Relaxed structures: P42/nmc ZrO2(100) on Pcca BiGaO3(001)

3 cells of ZrO2(100) on 2 of BiGaO3(001), with [001] along [100]; the film is strained by +4.1% and −4.7% in the plane and +1.1% along its normal. The learned potential PET-MAD placed the film on the substrate, for up to three pairs of terminations. DFT then relaxed up to 6 Å on each side of the interface, with the rest of the substrate held and the rest of the film rigid, and the same atoms of each slab alone.

The interface (16 Bi, 16 Ga, 114 O and 33 Zr atoms), relaxed in r2SCAN+rVV10:
179
Lattice="0 5.4134 0 -10.2863 0 0 0 0 53.76" pbc="T T F"
O -6.889 3.028 6.999
O -1.746 3.028 6.999
Bi -5.417 4.145 8.009
Bi -0.274 4.145 8.009
Ga -7.577 2.04 8.34
Ga -2.434 2.04 8.34
O -9.371 2.176 8.657
O -4.228 2.176 8.657
O -6.655 0.543 8.929
O -1.512 0.543 8.929
O -6.667 3.261 9.625
O -1.524 3.261 9.625
O -9.405 4.848 10.12
O -4.262 4.848 10.12
Bi -5.224 1.34 10.427
Bi -0.081 1.34 10.427
Ga -7.834 4.161 10.77
Ga -2.691 4.161 10.77
O -8.406 2.678 11.784
O -3.263 2.678 11.784
O -6.973 5.403 11.843
O -1.83 5.403 11.843
Ga -7.715 1.353 12.896
Ga -2.572 1.353 12.896
Bi -5.143 4.06 13.161
Bi 0 4.06 13.161
O -9.099 0.512 13.782
O -3.956 0.512 13.782
O -6.33 2.194 13.782
O -1.187 2.194 13.782
O -9.099 3.219 14.79
O -3.956 3.219 14.79
O -6.33 4.901 14.79
O -1.187 4.901 14.79
Bi -5.143 1.353 15.411
Bi 0 1.353 15.411
Ga -7.715 4.06 15.676
Ga -2.572 4.06 15.676
O -8.432 0 16.756
O -3.289 0 16.756
O -6.997 2.707 16.756
O -1.854 2.707 16.756
Ga -7.715 1.353 17.835
Ga -2.572 1.353 17.835
Bi -5.143 4.06 18.1
Bi 0 4.06 18.1
O -6.33 0.512 18.721
O -1.187 0.512 18.721
O -9.099 2.194 18.721
O -3.956 2.194 18.721
O -6.33 3.219 19.729
O -1.187 3.219 19.729
O -9.099 4.901 19.729
O -3.956 4.901 19.729
Bi -5.143 1.353 20.35
Bi 0 1.353 20.35
Ga -7.715 4.06 20.615
Ga -2.572 4.06 20.615
O -3.286 2.635 21.616
O -8.521 2.718 21.645
O -7.019 5.397 21.696
O -1.916 5.296 21.86
Ga -7.653 1.459 22.667
Ga -2.474 1.47 22.81
Bi -4.986 4.088 22.914
Bi -0.145 4.117 23.245
O -6.089 2.238 23.274
O -0.931 2.163 23.467
O -8.753 0.578 23.881
O -3.65 0.561 23.912
O -3.693 3.22 24.462
O -6.023 4.945 24.597
O -8.786 3.283 24.76
Ga -7.773 4.769 24.946
O -1.052 4.809 25.086
Ga -2.861 4.7 25.192
Bi -5.152 1.524 25.358
Bi -9.752 1.627 25.811
O -3.917 0.094 26.422
O -7.961 0.487 26.368
O -9.586 1.472 28.128
O -5.964 4.147 28.123
O -5.879 1.322 28.184
O -2.433 4.087 28.191
O -9.405 4.229 28.183
O -2.427 1.275 28.32
Zr -7.606 5.346 28.419
Zr -4.191 5.318 28.474
Zr -0.835 5.308 28.641
Zr -9.371 2.732 29.842
Zr -5.936 2.678 29.778
Zr -2.506 2.65 29.843
O -7.713 1.208 30.041
O -4.226 3.835 29.994
O -7.647 3.856 29.996
O -4.221 1.207 30.122
O -0.795 3.88 30.15
O -0.741 1.219 30.201
O -9.33 2.216 31.94
O -5.964 2.196 31.904
O -2.519 2.189 31.948
O -9.353 4.914 32.049
O -5.946 4.912 32.023
O -2.525 4.902 32.046
Zr -4.234 0.538 32.089
Zr -0.799 0.504 32.126
Zr -7.652 0.555 32.071
O -7.655 1.607 33.814
O -4.226 1.607 33.814
O -0.798 1.607 33.814
Zr -9.369 3.248 33.814
Zr -5.94 3.248 33.814
Zr -2.511 3.248 33.814
O -7.654 4.333 33.814
O -4.226 4.333 33.814
O -0.797 4.333 33.814
Zr -7.654 0.598 35.631
Zr -4.226 0.598 35.631
Zr -0.797 0.598 35.631
O -9.37 2.239 35.631
O -5.941 2.239 35.631
O -2.512 2.239 35.631
O -9.369 4.926 35.631
O -5.94 4.926 35.631
O -2.511 4.926 35.631
O -7.655 1.607 37.448
O -4.226 1.607 37.448
O -0.798 1.607 37.448
Zr -9.369 3.248 37.448
Zr -5.94 3.248 37.448
Zr -2.511 3.248 37.448
O -7.654 4.333 37.448
O -4.226 4.333 37.448
O -0.797 4.333 37.448
Zr -7.654 0.598 39.265
Zr -4.226 0.598 39.265
Zr -0.797 0.598 39.265
O -9.37 2.239 39.265
O -5.941 2.239 39.265
O -2.512 2.239 39.265
O -9.369 4.926 39.266
O -5.94 4.926 39.266
O -2.511 4.926 39.266
O -7.655 1.607 41.082
O -4.226 1.607 41.082
O -0.798 1.607 41.082
Zr -9.369 3.248 41.082
Zr -5.94 3.248 41.082
Zr -2.511 3.248 41.082
O -7.654 4.333 41.082
O -4.226 4.333 41.082
O -0.797 4.333 41.082
Zr -7.653 0.525 42.779
Zr -4.224 0.525 42.779
Zr -0.795 0.525 42.779
O -9.369 4.899 42.842
O -5.94 4.899 42.842
O -2.511 4.899 42.842
O -9.371 2.185 42.97
O -5.942 2.185 42.97
O -2.514 2.185 42.97
O -7.657 1.15 44.767
O -4.228 1.15 44.767
O -0.799 1.15 44.767
O -7.654 3.791 44.868
O -4.225 3.791 44.868
O -0.797 3.791 44.868
Zr -9.369 2.595 45.135
Zr -5.94 2.595 45.135
Zr -2.511 2.595 45.135
Zr -7.656 5.247 46.342
Zr -4.227 5.247 46.342
Zr -0.798 5.247 46.342
O -9.37 1.179 46.669
O -5.941 1.179 46.669
O -2.512 1.179 46.669
O -9.37 4.066 46.751
O -5.942 4.066 46.751
O -2.513 4.066 46.751

The strained slab of P42/nmc ZrO2(100) alone (66 O and 33 Zr atoms), relaxed in r2SCAN+rVV10:
99
Lattice="0 5.4134 0 -10.2863 0 0 0 0 32" pbc="T T F"
O -9.377 4.035 6.706
O -5.949 4.035 6.706
O -2.52 4.036 6.707
O -9.377 1.16 6.791
O -5.949 1.16 6.792
O -2.52 1.159 6.792
Zr -7.663 5.225 7.106
Zr -4.234 5.225 7.106
Zr -0.805 5.225 7.106
Zr -9.377 2.581 8.32
Zr -5.948 2.581 8.32
Zr -2.52 2.581 8.32
O -7.663 3.791 8.59
O -4.234 3.792 8.59
O -0.805 3.792 8.59
O -7.663 1.147 8.675
O -4.234 1.147 8.675
O -0.805 1.147 8.675
O -9.377 2.168 10.473
O -5.948 2.168 10.473
O -2.52 2.168 10.473
O -9.377 4.883 10.601
O -5.948 4.883 10.601
O -2.519 4.883 10.601
Zr -7.662 0.509 10.663
Zr -4.234 0.509 10.663
Zr -0.805 0.509 10.663
O -7.663 1.592 12.366
O -4.234 1.592 12.366
O -0.806 1.592 12.366
Zr -9.377 3.232 12.366
Zr -5.948 3.232 12.366
Zr -2.519 3.232 12.366
O -7.662 4.317 12.366
O -4.234 4.317 12.366
O -0.805 4.317 12.366
Zr -7.662 0.583 14.184
Zr -4.234 0.583 14.184
Zr -0.805 0.583 14.184
O -9.377 2.223 14.183
O -5.949 2.223 14.183
O -2.52 2.223 14.183
O -9.377 4.911 14.184
O -5.948 4.911 14.184
O -2.519 4.911 14.184
O -7.663 1.592 16
O -4.234 1.592 16
O -0.806 1.592 16
Zr -9.377 3.232 16
Zr -5.948 3.232 16
Zr -2.519 3.232 16
O -7.662 4.317 16.001
O -4.234 4.317 16.001
O -0.805 4.317 16.001
Zr -7.662 0.583 17.818
Zr -4.234 0.583 17.818
Zr -0.805 0.583 17.818
O -9.377 2.223 17.818
O -5.949 2.223 17.818
O -2.52 2.223 17.818
O -9.377 4.911 17.818
O -5.948 4.911 17.818
O -2.519 4.911 17.818
O -7.663 1.592 19.635
O -4.234 1.592 19.635
O -0.806 1.592 19.635
Zr -9.377 3.232 19.635
Zr -5.948 3.232 19.635
Zr -2.519 3.232 19.635
O -7.662 4.317 19.635
O -4.234 4.317 19.635
O -0.805 4.317 19.635
Zr -7.661 0.51 21.332
Zr -4.232 0.51 21.332
Zr -0.803 0.51 21.332
O -9.377 4.883 21.395
O -5.948 4.883 21.395
O -2.519 4.883 21.395
O -9.379 2.169 21.522
O -5.95 2.169 21.522
O -2.522 2.169 21.522
O -7.665 1.134 23.32
O -4.236 1.134 23.32
O -0.807 1.134 23.32
O -7.662 3.776 23.421
O -4.233 3.776 23.421
O -0.805 3.776 23.421
Zr -9.377 2.579 23.688
Zr -5.948 2.579 23.688
Zr -2.519 2.579 23.688
Zr -7.664 5.231 24.895
Zr -4.235 5.231 24.895
Zr -0.806 5.231 24.895
O -9.378 1.164 25.221
O -5.949 1.164 25.221
O -2.52 1.164 25.221
O -9.378 4.05 25.303
O -5.95 4.05 25.303
O -2.521 4.05 25.303
